Relaxed surfaces of ZrTiO4 (P21212)

Miller indices refer to the conventional cell with roughly a = 5.1 Å, b = 4.8 Å, c = 5.6 Å. A slab's termination, or an adsorbate's site, needn't be the most stable one. Unless it was free, the lattice is the bulk crystal's, which may come from another functional.

A (101) slab with H2O added as an adsorbate (H2O33Ti8Zr8), relaxed in r2SCAN with the first 14 atoms held:
51
Lattice="4.7381 7.6074 0 -4.7381 7.6074 0 0 0 22.113" pbc="T T F"
O 0.534 1.987 6.27
O 0.532 9.599 6.267
O -1.099 6.976 6.837
O 3.639 6.973 6.838
O 1.481 5.123 6.943
O 1.478 12.735 6.946
Zr 0.196 3.682 7.224
Zr 0.193 11.295 7.224
Ti -0.241 0.78 7.429
Ti -0.241 8.392 7.425
O -1.401 2.25 7.832
O -1.401 9.857 7.833
O -3.408 7.959 8.35
O 1.329 7.96 8.347
Zr -2.306 6.185 8.316
Zr 2.428 6.187 8.296
O -0.892 4.76 8.664
O -0.877 12.4 8.652
O 1.024 3.082 8.994
O 1.034 10.723 8.987
Ti 2.335 9.348 9.303
O -1.081 7.803 9.444
O 3.647 7.793 9.406
Ti -2.298 9.309 9.397
O 1.286 5.688 10.169
O -3.447 5.756 10.221
Ti 0.065 4.205 10.277
Ti -0.08 11.794 10.312
O -1.326 2.764 10.612
O -1.352 10.462 10.611
O 1.474 8.717 10.92
O -3.206 8.725 11.021
Zr 0.072 14.959 11.085
O -1.038 5.521 11.303
Zr 0.06 7.319 11.328
O -1.012 13.162 11.288
O 1.014 11.25 11.745
O 0.995 3.64 11.801
Ti -2.586 5.061 12.202
Ti 2.153 5.104 12.218
Zr 2.556 9.746 12.341
O 3.804 8.274 12.561
O -0.77 8.511 12.622
Zr -2.281 9.78 12.652
O 1.251 6.515 12.786
O -3.473 6.522 12.875
O -1.826 3.862 13.326
O -1.817 11.576 13.4
H -3.341 7.312 13.507
O -3.264 8.746 14.085
H 0.573 1.228 14.405

A (101) slab with H2O added as an adsorbate (H2O33Ti8Zr8), relaxed in r2SCAN with the first 14 atoms held:
51
Lattice="4.7381 7.6074 0 -4.7381 7.6074 0 0 0 22.113" pbc="T T F"
O 0.534 1.987 6.27
O 0.532 9.599 6.267
O -1.099 6.976 6.837
O 3.639 6.973 6.838
O 1.481 5.123 6.943
O 1.478 12.735 6.946
Zr 0.196 3.682 7.224
Zr 0.193 11.295 7.224
Ti -0.241 0.78 7.429
Ti -0.241 8.392 7.425
O -1.401 2.25 7.832
O -1.401 9.857 7.833
O -3.408 7.959 8.35
O 1.329 7.96 8.347
Zr -2.307 6.185 8.316
Zr 2.429 6.185 8.295
O -0.891 4.76 8.663
O -0.873 12.401 8.652
O 1.026 3.081 8.992
O 1.035 10.719 8.986
Ti 2.337 9.346 9.304
O -1.08 7.805 9.444
O 3.642 7.794 9.398
Ti -2.295 9.314 9.403
O 1.29 5.683 10.169
O -3.441 5.757 10.213
Ti 0.064 4.204 10.275
Ti -0.073 11.792 10.314
O -1.32 2.761 10.612
O -1.347 10.464 10.61
O 1.476 8.721 10.927
O -3.202 8.729 11.023
Zr 0.078 14.957 11.065
O -1.037 5.521 11.305
Zr 0.058 7.324 11.328
O -1.007 13.162 11.282
O 1.03 11.252 11.747
O 0.99 3.636 11.801
Ti -2.575 5.056 12.215
Ti 2.152 5.102 12.203
Zr 2.574 9.738 12.342
O 3.819 8.27 12.536
O -0.795 8.495 12.62
Zr -2.302 9.772 12.673
O 1.259 6.513 12.78
O -3.485 6.523 12.875
O -1.817 3.865 13.335
O -1.814 11.572 13.387
H -3.399 7.253 13.553
O -3.245 8.802 14.154
H 0.759 1.422 14.725
